Relaxed structures from a DFT study of an O vacancy in amorphous In-Ga-Zn oxide (In:Ga:Zn = 3:1:2)

They can include metastable forms and reference structures, such as a clean host or a free molecule. Learned potentials proposed many of the starting structures, and made any amorphous part.

A periodic cell (Ga12In36O95Zn24, charge +2), relaxed in r2SCAN:
167
Lattice="12.9333 0 0 0 12.9333 0 0 0 12.9333" pbc="T T T"
Ga 0.972 5.089 0.127
O 7.269 6.826 0.096
O 8.072 4.188 0.241
O 7.296 1.206 0.344
O 7.207 10.525 0.293
Zn 0.952 2.049 0.772
In 6.238 5.043 0.806
O 10.396 12.793 0.758
O 10.403 2.996 0.929
O 12.206 5.12 1.046
O 4.403 5.82 1.056
O 1.807 6.537 1.122
Zn 11.214 6.739 1.133
O 12.223 8.436 1.233
In 9.035 11.265 1.16
Ga 0.115 11.552 1.182
Zn 8.574 7.684 1.262
In 1.368 8.62 1.304
Zn 5.959 9.243 1.328
O 0.135 0.422 1.481
O 1.775 3.836 1.48
O 9.773 9.318 1.582
O 1.772 10.803 1.766
In 3.666 11.746 1.967
O 5.679 12.634 1.997
In 10.933 1.28 2.157
In 8.962 4.189 2.17
O 9.649 6.205 2.246
Ga 7.187 1.064 2.285
O 2.965 0.697 2.392
In 3.106 5.416 2.597
O 7.19 8.358 2.564
O 8.75 2.16 2.73
O 12.293 10.784 2.727
Ga 11.252 9.256 2.791
O 4.827 10.11 2.782
O 8.105 12.244 2.799
In 12.862 4.371 2.918
O 6.972 4.938 2.85
O 12.567 2.371 3.077
In 1.147 0.995 3.34
Zn 4.08 1.906 3.39
O 6.008 1.976 3.379
O 1.7 8.614 3.408
O 4.259 6.81 3.745
In 6.229 11.489 3.729
O 3.988 3.874 3.808
In 6.426 6.821 3.811
O 11.765 7.778 3.896
O 10.642 0.392 4.041
O 1.383 5.444 3.999
Zn 8.401 9.003 3.975
O 11.216 4.629 4.144
In 1.028 10.62 4.102
In 3.739 8.8 4.192
O 10.098 9.94 4.194
In 10.238 6.438 4.331
Zn 9.179 2.015 4.617
In 6.24 3.658 4.585
In 9.203 11.903 4.72
O 2.425 1.833 4.82
O 8.357 7.197 4.811
O 3.03 10.664 4.846
O 0.571 12.579 4.827
In 0.702 7.421 4.956
O 7.539 10.432 5.007
In 2.339 3.892 5.238
O 8.027 0.583 5.329
O 5.559 8.329 5.362
O 5.286 12.363 5.393
O 8.269 3.715 5.452
O 6.162 5.552 5.585
O 0.19 9.588 5.755
Zn 11.188 9.826 5.798
In 11.745 0.502 5.877
O 10.619 2.299 6.001
O 2.554 7.636 6.012
In 4.395 6.598 6.131
Zn 1.809 0.585 6.16
Ga 4.01 11.357 6.239
O 0.593 3.666 6.343
In 11.584 4.203 6.252
O 5.673 2.612 6.4
O 10.228 5.829 6.447
O 10.579 11.746 6.418
In 8.053 5.741 6.535
In 6.46 0.69 6.664
O 3.529 4.767 6.676
In 6.862 9.244 6.719
O 12.828 6.723 6.823
O 2.772 12.256 7.24
In 8.98 2.765 7.302
O 0.257 0.916 7.392
O 4.905 10.223 7.448
Ga 4.477 3.42 7.508
O 10.573 9.115 7.469
Zn 11.112 7.272 7.584
Zn 0.563 9.929 7.577
O 3.091 2.213 7.742
Zn 1.575 7.017 7.743
O 7.74 7.534 7.657
Zn 1.11 2.704 7.91
O 7.721 10.693 7.988
O 7.967 1.192 8.088
O 4.598 7.221 8.142
O 8.251 4.482 8.281
In 9.866 10.882 8.251
O 5.267 0.083 8.408
Ga 3.491 0.558 8.454
O 10.785 3.33 8.46
O 1.746 8.799 8.72
In 3.778 9.031 8.793
O 5.072 4.278 9.04
O 12.849 10.934 9.018
Zn 0.467 12.73 9.021
O 2.288 5.856 9.123
In 6.059 11.214 9.165
Ga 4.142 5.852 9.296
O 10.231 6.721 9.305
Ga 8.451 7.352 9.339
Zn 9.937 4.77 9.411
O 0.676 3.366 9.626
Zn 6.927 4.27 9.719
O 9.919 12.26 9.707
O 2.219 0.589 9.773
Zn 11.322 2.149 9.822
In 8.305 0.731 10.039
O 5.172 9.608 10.237
Ga 1.28 4.934 10.325
O 7.554 6.057 10.401
O 12.445 0.752 10.503
O 7.933 8.721 10.459
In 0.866 9.794 10.626
O 2.644 10.899 10.635
O 7.295 2.595 10.752
O 12.126 8.632 10.829
O 7.162 12.019 10.796
Zn 1.029 1.978 10.93
O 4.604 6.61 10.885
Zn 11.454 6.806 10.915
O 9.903 1.54 11.193
Zn 8.134 10.387 11.288
O 10.271 4.633 11.355
O 0.069 5.767 11.433
In 6.277 7.773 11.356
O 5.043 0.712 11.545
In 3.113 12.79 11.533
In 11.004 12.537 11.596
O 2.458 4.833 11.841
Zn 3.79 9.824 11.859
Ga 6.066 2.138 12.032
Zn 8.742 5.784 12.03
O 9.797 10.791 12.088
O 2.13 8.656 12.263
O 2.339 1.63 12.379
O 0.054 3.143 12.365
O 12.566 11.038 12.419
Zn 8.848 2.492 12.512
In 3.379 6.877 12.528
O 10.162 7.258 12.482
In 11.104 9.252 12.495
Ga 11.387 3.938 12.615
Zn 3.291 3.311 12.79
O 4.905 8.519 12.842
In 6.106 12.265 12.781
O 5.164 3.402 12.92
O 4.113 11.481 12.889

A periodic cell (Ga12In36O95Zn24, charge +2), relaxed in HSE06:
167
Lattice="12.9333 0 0 0 12.9333 0 0 0 12.9333" pbc="T T T"
Ga 0.98 5.111 0.126
O 7.27 6.806 0.097
O 8.047 4.177 0.231
O 7.213 10.553 0.302
O 7.272 1.211 0.353
O 10.369 12.802 0.749
Zn 0.897 2.068 0.792
In 6.226 5.037 0.808
O 10.388 2.999 0.914
O 12.215 5.128 1.047
O 4.407 5.835 1.056
O 1.817 6.545 1.131
Zn 11.217 6.746 1.136
O 12.233 8.44 1.242
In 9.04 11.258 1.16
Ga 0.134 11.529 1.191
Zn 8.583 7.666 1.266
In 1.373 8.614 1.315
Zn 5.966 9.252 1.333
O 0.145 0.388 1.488
O 1.797 3.864 1.461
O 9.784 9.322 1.596
O 1.79 10.784 1.765
In 3.68 11.732 1.973
O 5.694 12.629 2.017
In 10.923 1.279 2.137
In 8.936 4.178 2.138
O 9.66 6.168 2.248
Ga 7.182 1.063 2.291
O 2.972 0.649 2.46
In 3.116 5.422 2.596
O 7.2 8.343 2.562
O 8.749 2.166 2.729
O 12.323 10.765 2.742
O 6.968 4.935 2.84
Ga 11.262 9.257 2.803
O 4.839 10.113 2.799
O 8.116 12.238 2.798
O 12.612 2.388 2.927
In 12.88 4.39 2.908
In 1.134 0.978 3.336
Zn 4.072 1.917 3.398
O 6.008 1.991 3.377
O 1.711 8.614 3.418
O 4.276 6.812 3.741
In 6.242 11.49 3.736
O 3.971 3.878 3.807
In 6.44 6.815 3.807
O 11.764 7.773 3.904
O 10.656 0.419 4.036
O 1.389 5.448 3.992
Zn 8.416 8.995 3.977
In 1.046 10.618 4.108
O 11.262 4.626 4.159
In 3.75 8.791 4.199
O 10.108 9.952 4.198
In 10.258 6.414 4.324
Zn 9.173 2.006 4.622
In 6.25 3.655 4.587
In 9.216 11.908 4.697
O 2.359 1.867 4.814
O 8.383 7.173 4.791
O 0.565 12.58 4.824
O 3.038 10.643 4.86
In 0.71 7.439 4.965
O 7.547 10.425 4.998
In 2.322 3.909 5.236
O 8.032 0.563 5.332
O 5.57 8.313 5.36
O 5.305 12.353 5.396
O 8.27 3.702 5.464
O 6.182 5.548 5.569
O 0.201 9.611 5.754
Zn 11.2 9.841 5.808
In 11.74 0.495 5.886
O 10.619 2.289 6.015
O 2.573 7.621 6.003
In 4.407 6.579 6.109
Zn 1.801 0.593 6.158
In 11.576 4.18 6.244
Ga 4.021 11.36 6.236
O 5.674 2.604 6.392
O 0.592 3.723 6.374
O 10.241 5.812 6.439
O 10.563 11.762 6.409
In 8.066 5.744 6.526
In 6.466 0.693 6.658
O 3.544 4.755 6.65
In 6.863 9.244 6.702
O 12.834 6.805 6.83
O 2.787 12.269 7.224
In 8.979 2.773 7.31
O 0.25 0.92 7.387
O 4.911 10.209 7.425
Ga 4.476 3.411 7.496
O 10.538 9.136 7.461
Zn 11.094 7.292 7.579
O 7.745 7.536 7.64
Zn 0.624 9.933 7.573
O 3.095 2.206 7.729
Zn 1.584 7.022 7.748
Zn 1.113 2.712 7.913
O 7.695 10.683 7.984
O 7.963 1.206 8.087
O 4.614 7.175 8.12
In 9.821 10.894 8.221
O 8.25 4.492 8.269
O 5.266 0.067 8.388
Ga 3.495 0.559 8.453
O 10.763 3.316 8.476
O 1.798 8.81 8.727
In 3.823 8.978 8.745
O 5.064 4.265 9.031
O 12.899 10.932 9.009
Zn 0.483 12.738 9.035
O 2.291 5.847 9.121
In 6.042 11.209 9.158
Ga 4.139 5.835 9.298
O 10.216 6.737 9.306
Ga 8.429 7.354 9.334
Zn 9.937 4.782 9.407
O 0.706 3.365 9.636
Zn 6.923 4.257 9.704
O 9.889 12.229 9.706
O 2.241 0.597 9.78
Zn 11.28 2.12 9.834
In 8.281 0.711 10.029
O 5.111 9.644 10.213
Ga 1.284 4.936 10.332
O 7.549 6.054 10.393
O 7.879 8.721 10.447
O 12.424 0.738 10.511
In 0.869 9.803 10.624
O 7.279 2.577 10.748
O 2.568 10.954 10.753
O 7.14 12.014 10.786
Zn 1.009 1.975 10.943
O 4.591 6.632 10.87
Zn 11.453 6.824 10.918
O 12.15 8.64 10.856
O 9.868 1.502 11.182
Zn 8.122 10.383 11.297
O 10.268 4.634 11.358
O 0.063 5.763 11.43
In 6.275 7.747 11.371
O 5.033 0.717 11.564
In 10.983 12.519 11.595
In 3.102 12.816 11.57
O 2.458 4.856 11.84
Zn 3.78 9.843 11.867
Ga 6.052 2.146 12.035
Zn 8.735 5.776 12.024
O 9.793 10.773 12.093
O 2.149 8.642 12.288
O 2.309 1.631 12.407
O 0.036 3.148 12.363
O 12.532 11.036 12.445
Zn 8.837 2.478 12.504
In 3.389 6.888 12.532
O 10.163 7.273 12.493
In 11.119 9.258 12.51
Ga 11.385 3.957 12.623
Zn 3.264 3.32 12.811
O 4.93 8.528 12.828
In 6.106 12.279 12.789
O 5.148 3.416 12.905
O 4.135 11.498 12.908

A periodic cell (Ga12In36O95Zn24, charge +2), relaxed in r2SCAN:
167
Lattice="12.9333 0 0 0 12.9333 0 0 0 12.9333" pbc="T T T"
O 7.245 6.807 0.132
O 5.033 3.191 0.31
O 7.95 4.154 0.261
Ga 1.202 4.725 0.337
O 7.206 10.516 0.324
O 7.273 1.121 0.388
O 10.401 12.809 0.746
Zn 3.298 2.455 0.781
O 10.498 3.157 0.835
In 6.162 4.963 0.884
O 12.385 5.161 1.043
O 4.445 5.914 1.116
Zn 11.267 6.705 1.105
O 1.849 6.477 1.198
In 9.031 11.294 1.17
Ga 0.075 11.514 1.231
Zn 8.556 7.676 1.279
O 12.222 8.425 1.258
In 1.369 8.553 1.346
Zn 5.934 9.222 1.342
O 0.092 0.407 1.401
O 9.771 9.325 1.57
O 1.998 3.727 1.715
O 1.766 10.887 1.853
In 3.655 11.794 1.95
O 5.629 12.623 2.034
In 10.878 1.377 2.104
In 8.995 4.207 2.09
O 3.088 0.919 2.197
O 9.687 6.22 2.218
Ga 7.219 1.08 2.289
O 7.18 8.364 2.583
O 8.804 2.197 2.711
In 3.161 5.434 2.656
Ga 11.23 9.242 2.803
O 4.803 10.107 2.773
O 12.264 10.766 2.761
O 8.083 12.267 2.809
O 7.01 4.947 2.894
In 12.836 4.362 2.963
In 1.202 1.19 3.09
O 12.479 2.377 3.152
O 1.687 8.643 3.421
O 6.087 1.946 3.462
Zn 4.173 1.891 3.57
In 6.206 11.476 3.725
O 4.263 6.832 3.808
In 6.42 6.827 3.838
O 4.091 3.909 3.884
O 11.736 7.803 3.94
O 10.611 0.425 3.999
O 1.376 5.448 4.02
Zn 8.367 9.025 3.993
In 1.036 10.686 4.114
O 11.2 4.662 4.171
In 3.722 8.826 4.199
O 10.06 9.957 4.19
In 10.204 6.449 4.323
Zn 9.209 2.078 4.622
In 6.28 3.691 4.617
O 0.613 12.717 4.632
O 2.477 1.849 4.723
In 9.197 11.946 4.718
O 8.345 7.22 4.828
O 3.056 10.72 4.817
In 0.691 7.445 4.96
O 7.528 10.468 5.023
In 2.372 3.914 5.229
O 8.099 0.642 5.399
O 5.541 8.369 5.38
O 5.312 12.405 5.389
O 8.282 3.723 5.512
O 6.157 5.585 5.641
Zn 11.208 9.868 5.728
In 11.788 0.558 5.766
O 0.204 9.643 5.759
Zn 1.799 0.582 6.036
O 10.663 2.345 6.012
O 2.532 7.677 6.008
In 4.383 6.652 6.176
Ga 4.037 11.38 6.222
O 0.595 3.608 6.261
In 11.618 4.273 6.271
O 5.642 2.632 6.405
O 10.619 11.777 6.381
O 10.207 5.858 6.454
In 8.052 5.727 6.572
In 6.492 0.738 6.67
O 3.492 4.823 6.702
In 6.837 9.269 6.725
O 12.808 6.666 6.801
O 2.796 12.329 7.163
O 0.279 0.886 7.369
In 9.064 2.756 7.353
Ga 4.474 3.485 7.508
O 10.932 9.216 7.55
O 4.887 10.255 7.468
Zn 11.093 7.281 7.558
O 7.722 7.557 7.645
O 3.092 2.267 7.744
Zn 1.553 7.065 7.732
Zn 0.254 9.878 7.681
Zn 1.091 2.693 7.84
O 7.774 10.661 7.999
O 7.951 1.253 8.142
O 4.448 7.289 8.191
In 9.92 10.921 8.222
O 8.262 4.462 8.322
O 5.307 0.083 8.397
Ga 3.549 0.595 8.353
O 10.872 3.348 8.518
O 1.626 8.824 8.731
In 3.668 9.146 8.839
O 5.03 4.344 9.043
O 2.158 5.879 9.143
O 12.814 11.041 9.14
Zn 0.499 12.807 9.074
O 10.138 6.74 9.247
In 6.089 11.196 9.166
Ga 4.022 5.885 9.323
Ga 8.361 7.347 9.345
Zn 9.942 4.769 9.448
O 0.733 3.328 9.603
O 2.319 0.576 9.725
Zn 6.883 4.262 9.725
O 9.918 12.276 9.691
Zn 11.508 2.213 9.925
In 8.283 0.746 10.079
O 5.182 9.599 10.233
Ga 1.08 5.014 10.341
O 7.475 6.059 10.403
O 7.903 8.693 10.507
O 2.708 10.8 10.535
Zn 1.69 2.214 10.732
In 0.844 9.826 10.668
O 12.584 0.797 10.794
O 7.246 2.623 10.842
Zn 11.341 6.96 10.791
O 12.088 8.695 10.843
O 7.166 12.009 10.803
O 4.547 6.593 10.911
O 9.948 1.532 11.125
O 12.453 5.481 11.162
Zn 8.1 10.359 11.322
O 9.996 4.436 11.387
In 6.229 7.738 11.386
In 3.201 12.673 11.446
O 5.053 0.715 11.59
In 10.959 12.498 11.562
O 2.257 5.008 11.797
Zn 3.795 9.761 11.876
Zn 8.661 5.811 12.045
O 9.778 10.781 12.092
Ga 6.063 2.143 12.183
Zn 8.998 2.795 12.24
O 2.082 8.669 12.305
O 2.294 1.412 12.36
O 0.169 3.216 12.406
Ga 11.526 4.183 12.454
In 3.317 6.817 12.548
O 10.168 7.217 12.472
In 11.081 9.248 12.547
O 12.57 11.011 12.451
Zn 0.32 1.345 12.707
In 6.113 12.254 12.81
O 4.88 8.493 12.864
O 4.113 11.431 12.883

A periodic cell (Ga12In36O95Zn24, charge +2), relaxed in HSE06:
167
Lattice="12.9333 0 0 0 12.9333 0 0 0 12.9333" pbc="T T T"
O 7.256 6.783 0.144
O 5.043 3.193 0.314
O 7.952 4.148 0.279
Ga 1.211 4.734 0.325
O 7.21 10.536 0.341
O 7.253 1.118 0.407
Zn 3.301 2.468 0.798
O 10.511 3.152 0.842
O 10.387 12.792 0.77
In 6.171 4.949 0.91
O 12.392 5.171 1.027
O 4.447 5.892 1.096
Zn 11.266 6.713 1.1
O 1.863 6.467 1.207
In 9.032 11.276 1.186
Ga 0.083 11.529 1.233
Zn 8.562 7.665 1.293
O 12.229 8.428 1.267
O 0.093 0.421 1.381
In 1.364 8.522 1.354
Zn 5.934 9.234 1.357
O 9.784 9.323 1.585
O 1.998 3.745 1.708
O 1.778 10.936 1.885
In 3.674 11.806 1.965
In 10.875 1.372 2.107
In 9.008 4.197 2.087
O 5.639 12.623 2.067
O 3.086 0.924 2.215
O 9.695 6.205 2.216
Ga 7.214 1.074 2.304
In 3.171 5.439 2.649
O 7.19 8.357 2.591
O 8.806 2.197 2.715
Ga 11.24 9.256 2.818
O 4.812 10.12 2.798
O 12.283 10.766 2.756
O 8.088 12.257 2.816
In 12.851 4.359 2.928
O 7.02 4.945 2.9
In 1.193 1.182 3.083
O 12.489 2.384 3.131
O 1.7 8.649 3.415
O 6.085 1.963 3.465
Zn 4.162 1.914 3.583
In 6.219 11.478 3.745
O 4.284 6.836 3.787
In 6.442 6.825 3.84
O 4.077 3.925 3.887
O 11.752 7.808 3.943
O 10.612 0.431 4.005
O 1.367 5.447 4.007
Zn 8.393 9.017 4.006
O 11.195 4.657 4.112
In 1.058 10.702 4.083
In 3.739 8.819 4.206
O 10.083 9.967 4.2
In 10.231 6.453 4.31
Zn 9.183 2.041 4.632
In 6.29 3.688 4.622
O 0.616 12.724 4.626
O 2.438 1.88 4.717
In 9.21 11.933 4.712
O 8.375 7.196 4.817
O 3.052 10.686 4.844
In 0.708 7.462 4.954
O 7.535 10.454 5.022
In 2.347 3.93 5.221
O 8.082 0.599 5.402
O 5.559 8.345 5.379
O 5.306 12.395 5.396
O 8.282 3.696 5.532
O 6.182 5.575 5.621
In 11.783 0.535 5.772
O 0.223 9.716 5.755
Zn 11.22 9.876 5.787
Zn 1.796 0.598 6.035
O 10.644 2.313 6.03
O 2.56 7.666 5.986
In 4.398 6.617 6.139
In 11.571 4.208 6.17
Ga 4.039 11.37 6.229
O 0.575 3.694 6.286
O 5.646 2.624 6.405
O 10.235 5.816 6.429
O 10.607 11.798 6.389
In 8.071 5.72 6.562
In 6.483 0.73 6.667
O 3.5 4.803 6.68
In 6.853 9.256 6.718
O 12.812 6.827 6.803
O 2.775 12.305 7.156
O 0.271 0.902 7.357
In 9.042 2.747 7.373
O 4.897 10.231 7.445
Ga 4.458 3.46 7.496
Zn 11.06 7.309 7.541
O 10.576 9.171 7.455
O 7.695 7.528 7.641
Zn 0.606 10.058 7.582
O 3.079 2.239 7.699
Zn 1.553 7.105 7.733
Zn 1.065 2.713 7.833
O 7.71 10.68 7.994
O 7.932 1.242 8.149
O 4.513 7.207 8.152
In 9.836 10.93 8.194
Ga 3.523 0.581 8.347
O 8.256 4.467 8.311
O 5.278 0.067 8.373
O 10.808 3.267 8.572
O 1.748 8.88 8.715
In 3.78 9.036 8.792
O 4.999 4.3 9.051
O 2.164 5.931 9.146
O 12.909 11.041 9.058
Zn 0.492 12.847 9.108
O 10.122 6.733 9.248
In 6.056 11.207 9.164
Ga 4.024 5.856 9.318
Ga 8.342 7.337 9.338
Zn 9.947 4.762 9.448
O 0.829 3.366 9.597
O 2.334 0.6 9.742
Zn 6.874 4.248 9.714
O 9.903 12.247 9.691
Zn 11.39 2.118 9.953
In 8.254 0.717 10.077
O 5.123 9.653 10.228
Ga 1.083 5.048 10.333
O 7.475 6.045 10.41
O 7.841 8.686 10.487
In 0.845 9.85 10.636
Zn 1.783 2.275 10.728
O 2.625 10.873 10.686
O 12.526 0.767 10.805
O 7.236 2.61 10.844
Zn 11.34 6.983 10.781
O 7.144 11.996 10.801
O 4.526 6.642 10.88
O 12.124 8.708 10.862
O 12.446 5.492 11.135
O 9.881 1.463 11.169
Zn 8.078 10.341 11.337
O 10.005 4.416 11.396
In 6.238 7.696 11.418
In 3.196 12.7 11.492
O 5.055 0.714 11.603
In 10.916 12.468 11.591
O 2.257 5.039 11.789
Zn 3.781 9.779 11.899
Zn 8.669 5.797 12.047
O 9.764 10.749 12.105
Ga 6.062 2.14 12.19
Zn 8.993 2.789 12.253
O 2.106 8.646 12.347
O 2.298 1.443 12.363
O 0.177 3.234 12.396
Ga 11.537 4.188 12.45
In 3.329 6.825 12.55
O 10.178 7.234 12.465
O 12.538 11.016 12.472
In 11.104 9.253 12.559
Zn 0.32 1.355 12.671
In 6.118 12.261 12.826
O 4.909 8.499 12.855
O 4.142 11.45 12.917

A periodic cell (Ga12In36O95Zn24, charge +2), relaxed in r2SCAN:
167
Lattice="12.9333 0 0 0 12.9333 0 0 0 12.9333" pbc="T T T"
O 7.253 6.815 0.119
O 7.958 4.161 0.241
Zn 0.501 1.626 0.318
O 5.054 3.194 0.309
Ga 1.211 4.806 0.33
O 7.219 10.524 0.312
O 7.276 1.118 0.375
O 10.419 12.828 0.726
Zn 3.325 2.464 0.752
O 10.505 3.157 0.814
In 6.173 4.976 0.865
O 12.389 5.156 1.034
O 4.451 5.916 1.111
Zn 11.272 6.705 1.093
In 9.049 11.303 1.149
O 1.862 6.489 1.209
O 12.232 8.422 1.237
Ga 0.101 11.467 1.215
Zn 8.565 7.679 1.268
In 1.38 8.559 1.345
Zn 5.948 9.232 1.333
O 0.096 0.327 1.543
O 9.78 9.326 1.553
O 1.995 3.726 1.66
O 1.788 10.843 1.835
In 3.656 11.794 1.943
O 5.631 12.625 2.028
In 10.852 1.37 2.113
In 8.995 4.204 2.07
O 3.066 0.911 2.217
O 9.695 6.212 2.208
Ga 7.216 1.074 2.274
In 3.172 5.422 2.649
O 7.187 8.361 2.573
O 8.808 2.195 2.699
Ga 11.235 9.223 2.791
O 4.808 10.109 2.768
O 12.287 10.733 2.754
O 8.094 12.267 2.793
O 7.01 4.943 2.879
O 12.523 2.38 3.046
In 12.839 4.375 2.962
In 1.207 1.133 3.212
O 1.695 8.625 3.425
O 6.091 1.944 3.451
Zn 4.178 1.875 3.56
In 6.211 11.478 3.719
O 4.268 6.822 3.802
In 6.424 6.823 3.825
O 4.081 3.888 3.872
O 11.742 7.773 3.915
O 10.624 0.417 4.001
O 1.39 5.433 4.014
Zn 8.373 9.017 3.985
In 1.037 10.653 4.123
O 11.208 4.636 4.178
In 3.731 8.818 4.191
O 10.067 9.946 4.177
In 10.208 6.425 4.317
Zn 9.2 2.069 4.614
In 6.277 3.688 4.606
In 9.197 11.937 4.709
O 0.608 12.669 4.702
O 2.501 1.821 4.768
O 8.35 7.21 4.813
O 3.053 10.706 4.823
In 0.693 7.426 4.957
O 7.532 10.463 5.01
In 2.375 3.9 5.233
O 8.086 0.631 5.381
O 5.546 8.362 5.373
O 5.306 12.393 5.387
O 8.281 3.727 5.485
O 6.158 5.582 5.627
Zn 11.198 9.853 5.725
In 11.769 0.538 5.796
O 0.192 9.6 5.751
O 10.647 2.327 6
O 2.531 7.654 6.008
Zn 1.805 0.568 6.09
In 4.387 6.642 6.173
Ga 4.033 11.372 6.228
O 0.596 3.579 6.254
In 11.616 4.252 6.294
O 5.656 2.629 6.402
O 10.204 5.85 6.445
O 10.607 11.759 6.382
In 8.048 5.74 6.56
In 6.484 0.724 6.667
O 3.505 4.805 6.694
In 6.837 9.272 6.716
O 12.811 6.639 6.798
O 2.8 12.3 7.196
In 9.027 2.767 7.32
O 0.27 0.892 7.358
Ga 4.478 3.466 7.51
Zn 11.098 7.264 7.548
O 10.909 9.193 7.535
O 4.891 10.243 7.465
O 7.729 7.566 7.637
O 3.101 2.241 7.734
Zn 1.563 7.028 7.73
Zn 0.262 9.822 7.667
Zn 1.12 2.697 7.856
O 7.773 10.663 7.991
O 7.953 1.245 8.127
O 4.454 7.275 8.187
In 9.924 10.901 8.23
O 8.238 4.469 8.303
O 5.305 0.077 8.404
Ga 3.54 0.581 8.393
O 10.844 3.394 8.447
O 1.637 8.789 8.728
In 3.675 9.132 8.837
O 5.036 4.334 9.038
Zn 0.466 12.753 9.009
O 2.17 5.839 9.132
O 12.802 10.983 9.11
O 10.15 6.744 9.243
In 6.088 11.188 9.161
Ga 4.03 5.873 9.325
Ga 8.377 7.364 9.336
Zn 9.915 4.782 9.425
O 0.684 3.318 9.592
O 2.283 0.545 9.732
Zn 6.88 4.271 9.723
O 9.906 12.256 9.698
Zn 11.445 2.199 9.805
In 8.282 0.736 10.065
O 5.197 9.582 10.226
Ga 1.105 4.962 10.339
O 7.489 6.072 10.39
O 7.931 8.709 10.503
O 2.721 10.785 10.523
O 12.537 0.796 10.581
In 0.859 9.809 10.652
Zn 1.298 2 10.801
O 7.246 2.623 10.828
Zn 11.365 6.937 10.787
O 12.106 8.674 10.841
O 7.157 12.012 10.797
O 4.572 6.587 10.906
O 9.944 1.543 11.09
O 12.483 5.467 11.184
Zn 8.133 10.384 11.304
O 10 4.44 11.358
In 6.243 7.755 11.369
In 11.01 12.542 11.548
In 3.177 12.683 11.45
O 5.034 0.723 11.601
O 2.268 5.049 11.797
Zn 3.801 9.765 11.87
Zn 8.671 5.821 12.03
O 9.808 10.805 12.083
Ga 6.067 2.142 12.169
Zn 9 2.802 12.21
O 2.094 8.664 12.301
O 2.248 1.379 12.41
O 0.179 3.211 12.377
Ga 11.526 4.184 12.431
O 12.59 11.019 12.428
In 3.339 6.834 12.54
O 10.177 7.213 12.46
In 11.087 9.249 12.526
In 6.11 12.252 12.797
O 4.894 8.501 12.857
O 4.11 11.436 12.876
